Relaxed structures from a DFT study of Ni substituting for Al at the Σ3 (112)[1-10] symmetric tilt grain boundary in CsCl-type RuAl

They can include metastable forms and reference structures, such as a clean host or a free molecule. Learned potentials proposed many of the starting structures, and made any amorphous part.

A bicrystal and its third vector (Al87NiRu88), relaxed in r2SCAN:
176
Lattice="8.4373 5.1668 -0.006 -8.4373 5.1668 -0.006 0 -0.0317 27.0394" pbc="T T T"
Al 1.053 0.949 -0.002
Ru -3.165 3.514 0.005
Ru 1.054 3.514 0
Ru 5.273 3.514 0.005
Al -3.165 6.116 -0.001
Al 1.055 6.116 -0.002
Al 5.273 6.116 0.002
Ru 1.054 8.681 0
Ru -5.275 5.131 1.26
Ru -1.055 5.131 1.26
Ru 3.164 5.13 1.255
Ru 7.382 5.13 1.261
Al -1.056 2.568 1.367
Al 3.163 2.568 1.361
Al -1.055 7.734 1.361
Al 3.164 7.734 1.36
Ru 1.054 1.675 2.454
Al -3.164 4.266 2.524
Al 1.054 4.264 2.517
Al 5.273 4.266 2.524
Ru -3.164 6.842 2.454
Ru 1.055 6.842 2.454
Ru 5.273 6.844 2.456
Al 1.054 9.43 2.517
Ru -5.271 3.45 3.742
Ru -1.057 3.45 3.742
Ru 3.164 3.45 3.736
Al -5.274 6.039 3.739
Al -1.055 6.039 3.745
Al 3.164 6.039 3.744
Ru -1.055 8.617 3.736
Al -1.056 0.872 3.75
Al -3.164 2.567 4.934
Al 1.054 2.566 4.918
Ru -7.383 5.158 4.936
Ru -3.164 5.159 4.938
Ru 1.055 5.158 4.93
Ru 5.273 5.156 4.94
Al -3.164 7.734 4.921
Al 1.054 7.733 4.918
Ru -1.053 1.731 6.174
Al -5.273 4.317 6.172
Al -1.055 4.317 6.172
Al 3.165 4.316 6.168
Ru -5.272 6.899 6.162
Ru -1.057 6.899 6.168
Ru 3.162 6.897 6.168
Al -1.057 9.483 6.168
Al 1.058 0.844 7.363
Ru -3.164 3.439 7.378
Ru 1.052 3.43 7.361
Ru 5.273 3.424 7.378
Al -3.164 6.022 7.376
Al 1.05 6.01 7.363
Al 5.273 6.016 7.364
Ru 1.057 8.597 7.361
Al -1.058 2.599 8.614
Al 3.167 2.595 8.61
Ru -5.261 5.178 8.592
Ru -1.067 5.178 8.598
Ru 3.16 5.17 8.599
Ru 7.386 5.17 8.599
Al -1.059 7.761 8.61
Al 3.166 7.766 8.608
Ru 1.051 1.72 9.792
Al -3.164 4.312 9.809
Al 1.046 4.293 9.77
Al 5.273 4.308 9.794
Ru 1.058 6.886 9.792
Ru 5.273 6.892 9.799
Al 1.063 9.46 9.77
Ru -3.164 6.921 9.88
Al -1.061 0.893 11.004
Al -5.29 6.056 10.998
Al -1.039 6.056 11.004
Al 3.17 6.059 10.998
Ru -5.271 3.486 11.082
Ru -1.058 3.486 11.082
Ru 3.182 3.469 11.075
Ru -1.073 8.636 11.075
Al -3.165 2.619 12.179
Al 1.05 2.582 12.159
Ru 5.273 5.187 12.245
Al 1.059 7.749 12.159
Ru -7.407 5.175 12.252
Ru 1.078 5.175 12.258
Ru -3.165 5.279 12.284
Ni -3.164 7.817 12.277
Ru -1.066 1.616 13.518
Al -5.281 4.193 13.524
Al -1.048 4.193 13.524
Al 3.201 4.175 13.515
Ru -5.288 6.789 13.486
Ru -1.041 6.789 13.492
Ru 3.174 6.783 13.512
Al -1.093 9.341 13.515
Ru -7.401 5.147 14.753
Ru -3.165 5.118 14.78
Ru 1.072 5.147 14.759
Ru 5.273 5.137 14.785
Al -3.165 7.694 14.794
Al -3.165 2.521 14.89
Al 1.055 2.539 14.875
Al 1.053 7.706 14.875
Al -1.06 0.844 16.033
Ru -5.272 3.436 15.967
Ru -1.057 3.436 15.967
Ru 3.169 3.427 15.962
Al -5.282 6.008 16.001
Al -1.048 6.008 16.007
Al 3.168 6.011 16.027
Ru -1.061 8.594 15.962
Ru 1.055 1.655 17.244
Al 1.055 4.232 17.248
Ru -3.165 6.822 17.212
Ru 1.053 6.822 17.244
Al 1.053 9.399 17.248
Al -3.165 4.23 17.275
Al 5.273 4.23 17.261
Ru 5.273 6.822 17.251
Al -1.055 2.54 18.434
Al 3.17 2.536 18.424
Ru -5.276 5.116 18.427
Ru -1.053 5.116 18.433
Ru 3.162 5.112 18.438
Ru 7.384 5.112 18.438
Al -1.062 7.703 18.424
Al 3.163 7.706 18.428
Al 1.054 0.786 19.677
Ru -3.165 3.372 19.685
Ru 1.055 3.371 19.67
Ru 5.273 3.37 19.678
Al -3.165 5.958 19.661
Al 1.054 5.953 19.676
Al 5.273 5.952 19.676
Ru 1.053 8.538 19.67
Ru -1.056 1.675 20.877
Al -5.275 4.26 20.874
Al -1.054 4.26 20.874
Al 3.163 4.259 20.869
Ru -5.273 6.842 20.863
Ru -1.056 6.842 20.869
Ru 3.164 6.842 20.871
Al -1.055 9.426 20.869
Al -3.165 2.508 22.127
Al 1.053 2.507 22.116
Ru -7.383 5.098 22.114
Ru -3.165 5.101 22.109
Ru 1.054 5.098 22.107
Ru 5.273 5.099 22.113
Al -3.165 7.675 22.117
Al 1.055 7.674 22.116
Al -1.055 0.812 23.299
Ru -5.274 3.391 23.308
Ru -1.055 3.391 23.308
Ru 3.162 3.39 23.301
Al -5.273 5.979 23.287
Al -1.056 5.979 23.293
Al 3.163 5.979 23.293
Ru -1.054 8.556 23.301
Al -3.165 4.206 24.525
Al 1.054 4.204 24.522
Al 5.273 4.204 24.525
Al 1.054 9.371 24.522
Ru 1.054 1.615 24.582
Ru -3.165 6.783 24.583
Ru 1.054 6.782 24.582
Ru 5.273 6.782 24.585
Al -1.055 2.509 25.683
Al 3.162 2.508 25.676
Al -1.054 7.675 25.676
Al 3.163 7.675 25.676
Ru -5.274 5.071 25.789
Ru -1.055 5.071 25.789
Ru 3.164 5.07 25.783
Ru 7.381 5.07 25.789
